Relaxed structures from a DFT study of Rh on Ru's site at the prismatic ⟨a⟩ edge dislocation in Ru (P63/mmc)

They can include metastable forms and reference structures, such as a clean host or a free molecule. Learned potentials proposed many of the starting structures, and made any amorphous part.

The defect in the dipole's cell (RhRu647), relaxed in PBEsol with the first 422 atoms held:
648
Lattice="36.5623 0 0 1.2785 27.9945 0 0 0 8.4954" pbc="T T T"
Ru 33.139 1.44 0.001
Ru 16.396 1.511 0.001
Ru 13.59 1.647 0.001
Ru 35.95 1.571 0.001
Ru 2.203 1.706 0.001
Ru 5.069 1.844 0.001
Ru 10.767 1.772 0.001
Ru 7.897 1.909 0.001
Ru 20.654 3.629 0.001
Ru 28.887 3.576 0.001
Ru 17.89 3.741 0.001
Ru 31.65 3.666 0.001
Ru 34.426 3.784 0.001
Ru 0.657 3.914 0.001
Ru 15.121 3.865 0.001
Ru 12.313 3.998 0.001
Ru 3.474 4.056 0.001
Ru 9.509 4.143 0.001
Ru 6.395 4.243 0.001
Ru 22.066 5.915 0.001
Ru 24.777 5.869 0.001
Ru 27.488 5.876 0.001
Ru 30.207 5.932 0.001
Ru 19.352 6 0.001
Ru 32.933 6.026 0.001
Ru 16.627 6.112 0.001
Ru 35.669 6.143 0.001
Ru 13.882 6.231 0.001
Ru 1.887 6.271 0.001
Ru 4.671 6.44 0
Ru 8.126 6.424 0.002
Ru 11.076 6.373 0.001
Ru 23.445 8.224 0.001
Ru 26.122 8.202 0.002
Ru 28.802 8.229 0.001
Ru 20.774 8.295 0.001
Ru 31.477 8.304 0.001
Ru 18.115 8.397 0.001
Ru 34.137 8.417 0.001
Ru 15.479 8.521 0.001
Ru 36.764 8.554 0.001
Ru 2.775 8.739 0.001
Ru 12.884 8.674 0.001
Ru 5.314 8.927 0
Ru 10.343 8.872 0.001
Ru 7.816 8.973 0
Ru 24.787 10.545 0.002
Ru 27.44 10.544 0.001
Ru 22.142 10.601 0.001
Ru 30.089 10.6 0.002
Ru 19.509 10.702 0.001
Ru 32.725 10.705 0.001
Ru 16.89 10.828 0.001
Ru 35.343 10.842 0.001
Ru 1.378 11.002 0.001
Ru 14.286 10.968 0.001
Ru 11.699 11.111 0
Ru 3.963 11.15 0
Ru 9.12 11.232 0
Ru 6.54 11.268 0
Ru 18.256 13.143 0.001
Ru 33.964 13.14 0.001
Ru 15.657 13.281 0.001
Ru 36.562 13.297 0.001
Ru 2.6 13.446 0.001
Ru 13.059 13.422 0.001
Ru 10.453 13.534 0
Ru 5.211 13.555 0
Ru 7.834 13.588 0
Ru 17.01 15.596 0.001
Ru 35.2 15.591 0.001
Ru 1.245 15.732 0.001
Ru 14.404 15.726 0.001
Ru 3.868 15.844 0.001
Ru 11.784 15.834 0.001
Ru 6.508 15.903 0
Ru 9.151 15.898 0
Ru 15.769 18.034 0.001
Ru 36.43 18.025 0.001
Ru 2.503 18.141 0.001
Ru 13.133 18.141 0.001
Ru 5.159 18.216 0.001
Ru 7.822 18.243 0
Ru 10.483 18.217 0.001
Ru 1.092 20.422 0.001
Ru 14.523 20.439 0.001
Ru 3.776 20.514 0.001
Ru 11.845 20.524 0.001
Ru 6.469 20.566 0.001
Ru 9.158 20.57 0.001
Ru 2.343 22.786 0.001
Ru 13.249 22.813 0.001
Ru 5.077 22.868 0.001
Ru 7.804 22.904 0.001
Ru 10.526 22.884 0.001
Ru 37.432 25.022 0.001
Ru 3.651 25.136 0.001
Ru 14.694 25.067 0.001
Ru 6.417 25.216 0.001
Ru 9.171 25.229 0.001
Ru 11.925 25.176 0.001
Ru 35.924 27.229 0.001
Ru 16.175 27.292 0.001
Ru 2.173 27.36 0.001
Ru 13.38 27.418 0.001
Ru 4.981 27.483 0.001
Ru 10.567 27.534 0.001
Ru 7.786 27.562 0.001
Ru 14.957 0.839 2.125
Ru 34.579 0.771 2.125
Ru 0.827 0.902 2.125
Ru 3.659 1.037 2.125
Ru 12.157 0.965 2.125
Ru 6.496 1.134 2.125
Ru 9.307 1.102 2.125
Ru 19.245 2.928 2.125
Ru 30.288 2.863 2.125
Ru 16.472 3.05 2.125
Ru 33.07 2.978 2.125
Ru 35.86 3.106 2.125
Ru 2.108 3.243 2.125
Ru 13.678 3.187 2.125
Ru 10.872 3.315 2.124
Ru 4.968 3.399 2.125
Ru 7.934 3.515 2.124
Ru 23.413 5.112 2.125
Ru 26.134 5.093 2.125
Ru 28.861 5.13 2.125
Ru 20.689 5.183 2.125
Ru 31.595 5.213 2.125
Ru 17.957 5.288 2.125
Ru 34.339 5.323 2.125
Ru 0.541 5.446 2.125
Ru 15.217 5.404 2.125
Ru 12.43 5.527 2.125
Ru 3.346 5.568 2.125
Ru 6.318 5.638 2.125
Ru 9.603 5.611 2.124
Ru 24.779 7.427 2.125
Ru 27.469 7.432 2.125
Ru 22.092 7.472 2.125
Ru 30.161 7.484 2.125
Ru 19.414 7.556 2.125
Ru 32.845 7.577 2.125
Ru 16.748 7.666 2.125
Ru 35.508 7.695 2.125
Ru 1.57 7.84 2.125
Ru 14.112 7.795 2.125
Ru 4.108 8.04 2.125
Ru 6.596 8.019 2.122
Ru 11.534 7.96 2.124
Ru 9.025 8.075 2.125
Ru 23.453 9.779 2.125
Ru 26.115 9.755 2.125
Ru 28.778 9.782 2.125
Ru 20.803 9.855 2.125
Ru 31.433 9.858 2.125
Ru 18.169 9.961 2.125
Ru 34.069 9.974 2.125
Ru 15.552 10.085 2.125
Ru 36.681 10.11 2.125
Ru 12.957 10.219 2.124
Ru 2.706 10.267 2.124
Ru 5.28 10.43 2.124
Ru 10.38 10.374 2.124
Ru 7.823 10.495 2.124
Ru 19.533 12.269 2.125
Ru 32.691 12.267 2.125
Ru 16.926 12.399 2.125
Ru 35.298 12.409 2.125
Ru 14.328 12.541 2.125
Ru 1.331 12.571 2.125
Ru 3.927 12.704 2.124
Ru 11.735 12.678 2.124
Ru 6.529 12.803 2.124
Ru 9.135 12.777 2.124
Ru 15.679 14.852 2.125
Ru 36.534 14.86 2.125
Ru 2.579 14.997 2.124
Ru 13.073 14.981 2.124
Ru 5.198 15.096 2.124
Ru 7.83 15.126 2.124
Ru 10.457 15.081 2.124
Ru 1.212 17.295 2.125
Ru 14.427 17.294 2.125
Ru 3.847 17.399 2.124
Ru 11.796 17.395 2.124
Ru 6.497 17.454 2.124
Ru 9.149 17.451 2.124
Ru 2.46 19.695 2.125
Ru 13.163 19.7 2.124
Ru 5.136 19.769 2.124
Ru 7.815 19.795 2.124
Ru 10.493 19.772 2.124
Ru 1.005 21.973 2.125
Ru 14.585 21.995 2.125
Ru 3.73 22.066 2.125
Ru 6.45 22.121 2.124
Ru 9.16 22.127 2.124
Ru 11.872 22.081 2.124
Ru 2.289 24.333 2.125
Ru 5.052 24.422 2.124
Ru 10.537 24.442 2.125
Ru 13.284 24.367 2.125
Ru 7.796 24.463 2.124
Ru 14.748 26.611 2.125
Ru 37.363 26.559 2.125
Ru 3.606 26.682 2.125
Ru 11.949 26.733 2.125
Ru 6.4 26.777 2.125
Ru 9.174 26.795 2.124
Ru 33.139 1.44 4.249
Ru 16.396 1.511 4.249
Ru 13.59 1.647 4.249
Ru 35.95 1.571 4.249
Ru 2.203 1.706 4.249
Ru 5.069 1.844 4.248
Ru 10.767 1.772 4.249
Ru 7.897 1.909 4.248
Ru 20.654 3.629 4.249
Ru 28.887 3.576 4.249
Ru 17.89 3.741 4.249
Ru 31.65 3.666 4.249
Ru 34.426 3.784 4.249
Ru 0.657 3.914 4.249
Ru 15.121 3.864 4.249
Ru 12.313 3.998 4.249
Ru 3.474 4.056 4.248
Ru 9.509 4.143 4.249
Ru 6.395 4.243 4.249
Ru 22.066 5.915 4.249
Ru 24.777 5.869 4.249
Ru 27.488 5.876 4.249
Ru 30.207 5.932 4.249
Ru 19.352 6 4.249
Ru 32.933 6.026 4.249
Ru 16.627 6.112 4.249
Ru 35.669 6.143 4.249
Ru 13.882 6.231 4.248
Ru 1.887 6.271 4.248
Ru 4.671 6.439 4.248
Ru 8.126 6.424 4.25
Ru 11.076 6.373 4.249
Ru 23.445 8.224 4.249
Ru 26.122 8.202 4.249
Ru 28.802 8.229 4.249
Ru 20.774 8.295 4.249
Ru 31.477 8.304 4.249
Ru 18.115 8.397 4.249
Ru 34.137 8.417 4.249
Ru 15.479 8.521 4.249
Ru 36.764 8.554 4.249
Ru 2.775 8.739 4.248
Ru 12.884 8.674 4.248
Ru 5.314 8.927 4.248
Ru 10.343 8.872 4.249
Ru 7.816 8.973 4.247
Ru 24.787 10.545 4.249
Ru 27.44 10.544 4.249
Ru 22.142 10.601 4.249
Ru 30.089 10.6 4.249
Ru 19.509 10.702 4.249
Ru 32.725 10.705 4.249
Ru 16.89 10.828 4.249
Ru 35.343 10.842 4.249
Ru 1.378 11.002 4.248
Ru 14.286 10.968 4.249
Ru 11.699 11.111 4.248
Ru 3.963 11.15 4.248
Ru 9.12 11.232 4.248
Ru 6.54 11.268 4.248
Ru 18.256 13.143 4.249
Ru 33.964 13.14 4.249
Ru 15.657 13.281 4.249
Ru 36.562 13.297 4.249
Ru 2.6 13.446 4.248
Ru 13.059 13.422 4.248
Ru 10.453 13.534 4.248
Ru 5.211 13.555 4.248
Ru 7.834 13.588 4.248
Ru 17.01 15.596 4.249
Ru 35.2 15.591 4.249
Ru 1.245 15.732 4.248
Ru 14.404 15.726 4.248
Ru 3.868 15.844 4.248
Ru 11.784 15.834 4.248
Ru 6.508 15.903 4.248
Ru 9.151 15.898 4.248
Ru 15.769 18.034 4.249
Ru 36.43 18.025 4.249
Ru 2.503 18.141 4.248
Ru 13.133 18.141 4.248
Ru 5.159 18.216 4.248
Ru 7.822 18.243 4.248
Ru 10.483 18.217 4.248
Ru 1.092 20.422 4.249
Ru 14.523 20.439 4.248
Ru 3.776 20.514 4.248
Ru 11.845 20.524 4.248
Ru 6.469 20.566 4.248
Ru 9.158 20.57 4.248
Ru 2.343 22.786 4.249
Ru 13.249 22.813 4.248
Ru 5.077 22.868 4.248
Ru 7.804 22.904 4.248
Ru 10.526 22.884 4.248
Ru 37.432 25.022 4.249
Ru 3.651 25.136 4.249
Ru 14.694 25.067 4.249
Ru 6.417 25.216 4.248
Ru 9.171 25.229 4.248
Ru 11.925 25.176 4.248
Ru 35.924 27.229 4.249
Ru 16.175 27.292 4.249
Ru 2.173 27.36 4.249
Ru 13.38 27.418 4.249
Ru 4.981 27.483 4.249
Ru 10.567 27.534 4.248
Ru 7.786 27.562 4.248
Ru 14.957 0.839 6.372
Ru 34.579 0.771 6.373
Ru 0.827 0.902 6.372
Ru 3.659 1.037 6.372
Ru 12.157 0.965 6.373
Ru 6.496 1.134 6.372
Ru 9.307 1.102 6.372
Ru 19.245 2.928 6.373
Ru 30.288 2.863 6.373
Ru 16.472 3.05 6.373
Ru 33.07 2.978 6.373
Ru 35.86 3.106 6.372
Ru 2.108 3.243 6.372
Ru 13.678 3.187 6.373
Ru 10.872 3.315 6.372
Ru 4.968 3.399 6.372
Ru 7.934 3.515 6.372
Ru 23.413 5.112 6.373
Ru 26.134 5.093 6.373
Ru 28.861 5.13 6.373
Ru 20.689 5.183 6.373
Ru 31.595 5.213 6.373
Ru 17.957 5.288 6.373
Ru 34.339 5.323 6.372
Ru 0.541 5.446 6.372
Ru 15.217 5.404 6.373
Ru 12.43 5.527 6.373
Ru 3.346 5.568 6.373
Ru 6.318 5.638 6.373
Ru 9.602 5.611 6.372
Ru 24.779 7.427 6.373
Ru 27.469 7.432 6.373
Ru 22.092 7.472 6.373
Ru 30.161 7.484 6.373
Ru 19.414 7.556 6.373
Ru 32.845 7.577 6.372
Ru 16.748 7.666 6.373
Ru 35.508 7.695 6.373
Ru 1.57 7.84 6.373
Ru 14.112 7.795 6.372
Ru 4.108 8.04 6.372
Ru 6.596 8.019 6.37
Ru 11.534 7.96 6.372
Ru 9.025 8.075 6.372
Ru 23.453 9.779 6.373
Ru 26.115 9.755 6.373
Ru 28.778 9.782 6.373
Ru 20.803 9.855 6.373
Ru 31.433 9.858 6.373
Ru 18.169 9.961 6.373
Ru 34.069 9.974 6.373
Ru 15.552 10.085 6.372
Ru 36.681 10.11 6.372
Ru 12.957 10.219 6.372
Ru 2.706 10.267 6.372
Ru 5.28 10.43 6.371
Ru 10.38 10.374 6.372
Ru 7.823 10.495 6.371
Ru 19.533 12.269 6.373
Ru 32.691 12.267 6.373
Ru 16.926 12.399 6.372
Ru 35.298 12.409 6.372
Ru 14.328 12.541 6.372
Ru 1.331 12.571 6.372
Ru 3.927 12.704 6.372
Ru 11.735 12.678 6.372
Ru 6.529 12.803 6.371
Ru 9.135 12.777 6.371
Ru 15.679 14.852 6.372
Ru 36.534 14.86 6.372
Ru 2.579 14.997 6.372
Ru 13.073 14.981 6.372
Ru 5.198 15.096 6.371
Ru 7.83 15.126 6.372
Ru 10.457 15.081 6.371
Ru 1.212 17.295 6.372
Ru 14.427 17.294 6.372
Ru 3.847 17.399 6.372
Ru 11.796 17.395 6.372
Ru 6.497 17.454 6.372
Ru 9.149 17.451 6.372
Ru 2.46 19.695 6.372
Ru 13.163 19.7 6.372
Ru 5.136 19.769 6.372
Ru 7.815 19.795 6.372
Ru 10.493 19.772 6.372
Ru 1.005 21.973 6.372
Ru 14.585 21.995 6.372
Ru 3.73 22.066 6.372
Ru 6.45 22.121 6.372
Ru 9.16 22.127 6.372
Ru 11.872 22.081 6.372
Ru 2.289 24.333 6.372
Ru 5.052 24.422 6.372
Ru 10.537 24.442 6.372
Ru 13.284 24.367 6.372
Ru 7.796 24.463 6.372
Ru 14.748 26.611 6.372
Ru 37.363 26.559 6.372
Ru 3.606 26.682 6.372
Ru 11.949 26.733 6.372
Ru 6.4 26.777 6.372
Ru 9.174 26.795 6.372
Ru 24.766 1.197 0.001
Ru 27.54 1.218 0.001
Ru 21.992 1.257 0.001
Ru 30.336 1.318 0.002
Ru 19.19 1.385 0.002
Ru 26.141 3.532 0.001
Ru 23.402 3.552 0.001
Ru 23.479 12.915 0.002
Ru 26.106 12.872 0.001
Ru 28.738 12.903 0.002
Ru 20.863 13.014 0.001
Ru 31.356 13.003 0.001
Ru 24.8 15.218 0.002
Ru 27.407 15.197 0.001
Ru 22.201 15.318 0.001
Ru 30.009 15.297 0.001
Ru 32.604 15.43 0.001
Ru 19.608 15.452 0.001
Ru 26.11 17.501 0.004
Ru 23.554 17.621 0.002
Ru 28.653 17.575 0.002
Ru 31.229 17.735 0.001
Ru 20.977 17.773 0.002
Ru 18.383 17.91 0.001
Ru 33.816 17.889 0.001
Ru 24.904 19.931 0.01
Ru 22.395 20.032 0.003
Ru 27.331 19.974 0.004
Ru 29.825 19.961 0.001
Ru 19.821 20.199 0.002
Ru 32.366 20.162 0.001
Ru 17.187 20.329 0.001
Ru 34.992 20.304 0.001
Ru 27.682 22.341 0.001
Ru 24.311 22.373 0.006
Ru 30.611 22.431 0.002
Ru 21.5 22.469 0.003
Ru 18.717 22.59 0.001
Ru 33.407 22.554 0.001
Ru 15.979 22.708 0.001
Ru 36.165 22.677 0.001
Ru 26.019 24.45 -0.001
Ru 28.992 24.607 0.005
Ru 23.059 24.68 0.003
Ru 20.256 24.809 0.001
Ru 31.84 24.758 0.001
Ru 17.465 24.945 0.001
Ru 34.647 24.895 0.001
Ru 24.638 26.882 0.002
Ru 27.442 26.854 0.002
Ru 21.784 27.028 0
Ru 30.285 26.964 0.001
Ru 33.116 27.099 0.001
Ru 18.98 27.157 0.001
Ru 26.152 0.43 2.125
Ru 23.375 0.455 2.125
Ru 28.961 0.517 2.125
Ru 20.56 0.576 2.125
Ru 31.767 0.64 2.125
Ru 17.764 0.704 2.125
Ru 22.016 2.817 2.125
Ru 24.768 2.765 2.125
Ru 27.521 2.78 2.125
Ru 24.786 12.099 2.125
Ru 27.43 12.096 2.125
Ru 22.152 12.162 2.125
Ru 30.068 12.156 2.125
Ru 26.102 14.41 2.126
Ru 28.726 14.445 2.126
Ru 23.483 14.461 2.125
Ru 20.877 14.572 2.125
Ru 31.335 14.554 2.125
Ru 18.279 14.713 2.125
Ru 33.935 14.703 2.125
Ru 27.394 16.731 2.126
Ru 24.814 16.763 2.125
Ru 22.236 16.884 2.125
Ru 29.971 16.853 2.126
Ru 19.648 17.025 2.125
Ru 32.558 16.997 2.125
Ru 17.046 17.166 2.125
Ru 35.155 17.157 2.125
Ru 26.117 19.024 2.125
Ru 23.59 19.124 2.125
Ru 28.619 19.078 2.126
Ru 21.048 19.318 2.125
Ru 31.159 19.265 2.125
Ru 33.734 19.446 2.125
Ru 18.455 19.473 2.125
Ru 15.821 19.597 2.125
Ru 36.362 19.582 2.125
Ru 22.841 21.616 2.125
Ru 25.817 21.579 2.125
Ru 29.309 21.552 2.126
Ru 32.065 21.731 2.125
Ru 20.049 21.765 2.125
Ru 17.307 21.882 2.125
Ru 34.838 21.855 2.125
Ru 27.58 23.746 2.125
Ru 24.417 23.844 2.125
Ru 30.474 23.949 2.126
Ru 21.621 23.998 2.125
Ru 18.814 24.131 2.125
Ru 33.291 24.087 2.125
Ru 36.077 24.215 2.125
Ru 16.047 24.254 2.125
Ru 26.046 26.066 2.125
Ru 23.174 26.22 2.125
Ru 28.875 26.155 2.125
Ru 20.348 26.348 2.125
Ru 31.743 26.295 2.125
Ru 34.555 26.43 2.125
Ru 17.543 26.485 2.125
Ru 24.766 1.197 4.249
Ru 27.54 1.218 4.249
Ru 21.992 1.257 4.249
Ru 30.336 1.318 4.249
Ru 19.19 1.385 4.249
Ru 26.141 3.532 4.249
Ru 23.402 3.552 4.249
Ru 23.478 12.915 4.249
Ru 26.106 12.872 4.249
Ru 28.738 12.903 4.249
Ru 20.863 13.014 4.249
Ru 31.356 13.003 4.249
Ru 24.8 15.218 4.25
Ru 22.2 15.318 4.249
Ru 30.009 15.297 4.25
Ru 32.604 15.43 4.249
Ru 19.608 15.452 4.249
Ru 26.11 17.501 4.247
Ru 23.554 17.621 4.248
Ru 28.653 17.575 4.249
Ru 31.229 17.735 4.25
Ru 20.977 17.773 4.249
Ru 18.384 17.91 4.249
Ru 33.816 17.889 4.249
Ru 24.904 19.931 4.24
Ru 22.395 20.032 4.248
Ru 27.331 19.974 4.248
Ru 29.825 19.961 4.249
Ru 19.821 20.199 4.248
Ru 32.366 20.162 4.249
Ru 17.187 20.329 4.249
Ru 34.992 20.304 4.249
Ru 27.682 22.341 4.25
Ru 24.312 22.373 4.245
Ru 30.611 22.431 4.248
Ru 21.499 22.469 4.247
Ru 18.717 22.59 4.249
Ru 33.407 22.554 4.249
Ru 15.98 22.708 4.249
Ru 36.164 22.677 4.249
Ru 28.992 24.607 4.245
Ru 23.059 24.68 4.248
Ru 20.256 24.809 4.249
Ru 31.84 24.758 4.249
Ru 17.465 24.945 4.249
Ru 34.646 24.895 4.249
Ru 24.638 26.882 4.249
Ru 27.442 26.854 4.248
Ru 30.285 26.963 4.25
Ru 33.116 27.099 4.249
Ru 18.981 27.157 4.249
Ru 27.407 15.198 4.25
Ru 26.019 24.45 4.253
Ru 21.783 27.028 4.25
Ru 26.153 0.429 6.373
Ru 23.374 0.454 6.373
Ru 28.962 0.518 6.373
Ru 20.559 0.578 6.373
Ru 31.767 0.64 6.373
Ru 17.764 0.703 6.373
Ru 22.016 2.817 6.373
Ru 24.768 2.765 6.373
Ru 27.521 2.78 6.373
Ru 24.786 12.099 6.373
Ru 27.43 12.096 6.373
Ru 22.152 12.162 6.373
Ru 30.068 12.156 6.373
Ru 26.102 14.41 6.373
Ru 28.725 14.445 6.373
Ru 23.483 14.461 6.373
Ru 20.877 14.572 6.373
Ru 31.335 14.555 6.373
Ru 18.279 14.713 6.373
Ru 33.935 14.703 6.373
Ru 27.391 16.736 6.373
Ru 24.814 16.764 6.373
Ru 22.237 16.885 6.373
Ru 29.97 16.853 6.373
Ru 19.648 17.025 6.373
Ru 32.557 16.997 6.373
Ru 17.046 17.166 6.373
Ru 35.155 17.157 6.373
Ru 26.112 19.022 6.373
Ru 23.589 19.123 6.372
Ru 28.616 19.079 6.373
Ru 21.047 19.318 6.373
Ru 31.157 19.267 6.373
Ru 33.733 19.446 6.373
Ru 18.456 19.473 6.373
Ru 15.821 19.597 6.372
Ru 36.362 19.582 6.373
Ru 22.823 21.609 6.372
Rh 25.864 21.598 6.372
Ru 29.318 21.552 6.373
Ru 32.064 21.733 6.373
Ru 20.057 21.766 6.373
Ru 17.306 21.882 6.373
Ru 34.838 21.855 6.373
Ru 24.408 23.846 6.372
Ru 27.601 23.764 6.373
Ru 30.471 23.95 6.373
Ru 21.622 23.999 6.372
Ru 18.814 24.13 6.372
Ru 33.292 24.087 6.373
Ru 36.077 24.215 6.373
Ru 16.048 24.254 6.373
Ru 26.045 26.067 6.373
Ru 23.178 26.215 6.372
Ru 28.874 26.151 6.373
Ru 20.346 26.348 6.373
Ru 31.743 26.295 6.373
Ru 34.555 26.43 6.373
Ru 17.543 26.485 6.372
